Relaxed structures: P63/mmc LiO(0001) on P-3m1 SnS2(0001)

4 cells of LiO(0001) on 3 of SnS2(0001), with [2-1-10] along [1-100]; the film is strained by +2.3% and +2.3% in the plane and −0.1% along its normal. The learned potential PET-MAD placed the film on the substrate, for up to three pairs of terminations. DFT then relaxed up to 6 Å on each side of the interface, with the rest of the substrate held and the rest of the film rigid, and the same atoms of each slab alone.

The interface (40 Li, 40 O, 24 S and 12 Sn atoms), relaxed in r2SCAN+rVV10:
116
Lattice="0 6.3461 0 -5.4959 -3.1731 0 0 0 56" pbc="T T F"
S -3.662 -2.113 7.547
S -5.494 1.06 7.547
S -1.83 1.06 7.547
Sn -5.494 -3.17 9.011
Sn -3.662 0.003 9.011
Sn -1.83 3.176 9.011
S -1.832 -1.055 10.474
S -3.664 2.118 10.474
S 0 2.118 10.474
S -3.664 -2.115 13.472
S -1.832 1.058 13.472
S 0 4.231 13.472
Sn -3.664 0 14.935
Sn 0 0 14.935
Sn -1.832 3.173 14.935
S -1.832 -1.058 16.399
S -3.664 2.115 16.399
S 0 2.115 16.399
S -3.664 -2.115 19.4
S -1.832 1.058 19.4
S 0 4.231 19.4
Sn -3.664 0 20.863
Sn 0 0 20.863
Sn -1.832 3.173 20.863
S -1.832 -1.058 22.327
S -3.664 2.115 22.327
S 0 2.115 22.327
S -3.679 -2.113 25.29
S -1.853 1.083 25.304
S -0.018 4.216 25.283
Sn -3.674 0.003 26.748
Sn -0.028 6.328 26.724
Sn -1.86 3.206 26.765
S -1.847 -1.048 28.249
S -3.714 2.117 28.233
S -0.018 2.108 28.202
Li -4.977 2.106 30.526
Li -4.991 -1.065 30.584
O -0.376 0.52 31.243
O -0.376 3.696 31.244
O -3.288 -1.063 31.39
O -3.29 2.109 31.398
Li -1.48 5.283 31.841
Li -1.485 2.11 31.85
Li -4.03 0.526 32.112
Li -4.029 3.693 32.111
O -0.422 0.52 32.761
O -0.423 3.701 32.763
O -3.224 -1.063 32.9
O -3.217 2.109 32.907
Li -5.058 -1.063 33.903
Li -2.251 0.521 33.929
Li -5.057 2.109 33.9
Li -2.251 3.697 33.929
O -4.116 0.521 35.072
O -1.363 2.108 35.065
O -4.116 3.695 35.072
O -1.364 5.281 35.065
Li -3.198 -1.065 35.823
Li -0.45 0.521 35.823
Li -3.198 2.108 35.823
Li -0.45 3.694 35.823
O -4.114 0.52 36.593
O -1.366 2.107 36.593
O -4.114 3.693 36.593
O -1.366 5.28 36.593
Li -5.03 -1.065 37.711
Li -2.282 0.521 37.711
Li -5.03 2.108 37.711
Li -2.282 3.694 37.711
O -3.197 -1.066 38.828
O -0.449 0.521 38.828
O -3.197 2.107 38.828
O -0.449 3.694 38.828
Li -4.114 0.521 39.599
Li -1.366 2.108 39.599
Li -4.114 3.694 39.599
Li -1.366 5.281 39.599
O -3.197 -1.064 40.37
O -0.449 0.522 40.37
O -3.197 2.109 40.37
O -0.449 3.696 40.37
Li -5.029 -1.065 41.487
Li -2.282 0.521 41.487
Li -5.029 2.108 41.487
Li -2.282 3.694 41.487
O -4.114 0.522 42.604
O -1.366 2.108 42.604
O -4.114 3.695 42.604
O -1.366 5.281 42.604
Li -3.198 -1.065 43.375
Li -0.45 0.521 43.375
Li -3.198 2.108 43.375
Li -0.45 3.694 43.375
O -4.114 0.52 44.146
O -1.366 2.107 44.146
O -4.114 3.693 44.146
O -1.366 5.28 44.146
Li -5.013 -1.065 45.236
Li -5.013 2.108 45.236
Li -2.297 0.521 45.265
Li -2.297 3.694 45.265
O -0.469 0.521 46.271
O -0.469 3.694 46.271
O -3.155 -1.067 46.43
O -3.155 2.106 46.43
Li -1.253 2.108 47.041
Li -1.253 5.281 47.041
Li -4.249 0.52 47.288
Li -4.249 3.693 47.288
O -0.549 0.521 47.797
O -0.549 3.694 47.797
O -3.144 -1.067 47.957
O -3.144 2.106 47.957
Li -2.257 0.52 48.489
Li -2.257 3.693 48.489

The strained slab of P63/mmc LiO(0001) alone (40 Li and 40 O atoms), relaxed in r2SCAN+rVV10:
80
Lattice="0 6.3461 0 -5.4959 -3.1731 0 0 0 32" pbc="T T F"
Li -5.024 -1.066 7.081
Li -5.024 2.108 7.081
O -0.422 0.521 7.604
O -0.421 3.694 7.605
O -3.315 -1.065 7.79
O -3.315 2.108 7.79
Li -1.522 2.108 8.3
Li -1.522 5.281 8.3
Li -4.01 0.521 8.553
Li -4.01 3.695 8.554
O -0.419 0.522 9.131
O -0.419 3.695 9.131
O -3.219 -1.065 9.312
O -3.22 2.108 9.312
Li -5.049 -1.064 10.332
Li -5.049 2.109 10.331
Li -2.269 0.522 10.362
Li -2.269 3.695 10.362
O -4.127 0.522 11.464
O -1.374 2.109 11.459
O -4.127 3.695 11.463
O -1.374 5.282 11.459
Li -3.21 -1.064 12.221
Li -0.462 0.522 12.221
Li -3.21 2.109 12.221
Li -0.462 3.696 12.221
O -4.126 0.521 12.991
O -1.378 2.108 12.991
O -4.126 3.694 12.991
O -1.378 5.281 12.991
Li -5.043 -1.064 14.108
Li -2.295 0.523 14.108
Li -5.043 2.109 14.108
Li -2.295 3.696 14.108
O -3.21 -1.064 15.226
O -0.462 0.522 15.226
O -3.21 2.109 15.226
O -0.462 3.695 15.226
Li -4.127 0.522 15.996
Li -1.379 2.109 15.996
Li -4.127 3.696 15.996
Li -1.379 5.282 15.996
O -3.21 -1.063 16.768
O -0.462 0.524 16.768
O -3.21 2.11 16.768
O -0.462 3.697 16.768
Li -5.042 -1.064 17.885
Li -2.294 0.523 17.885
Li -5.042 2.109 17.885
Li -2.294 3.696 17.885
O -4.127 0.523 19.002
O -1.379 2.109 19.002
O -4.127 3.696 19.002
O -1.379 5.282 19.002
Li -3.21 -1.064 19.773
Li -0.462 0.522 19.773
Li -3.21 2.109 19.773
Li -0.462 3.696 19.773
O -4.126 0.521 20.543
O -1.378 2.108 20.543
O -4.126 3.694 20.543
O -1.378 5.281 20.543
Li -5.026 -1.064 21.634
Li -5.026 2.109 21.634
Li -2.31 0.522 21.663
Li -2.31 3.695 21.663
O -0.482 0.522 22.669
O -0.482 3.695 22.669
O -3.168 -1.066 22.828
O -3.168 2.108 22.828
Li -1.266 2.109 23.439
Li -1.266 5.282 23.439
Li -4.261 0.521 23.686
Li -4.261 3.694 23.686
O -0.561 0.522 24.195
O -0.561 3.695 24.195
O -3.157 -1.066 24.355
O -3.157 2.107 24.355
Li -2.269 0.521 24.887
Li -2.269 3.694 24.887
